Relaxed crystal structures

UVC2 (R-3m), relaxed in r2SCAN:
{"group": "R-3m", "cell": {"a": 3.128, "c": 16.422}, "sites": [["U", "3a", 0, 0, 0], ["V", "3b", 0, 0, 0.5], ["C", "6c", 0, 0, 0.2359]]}
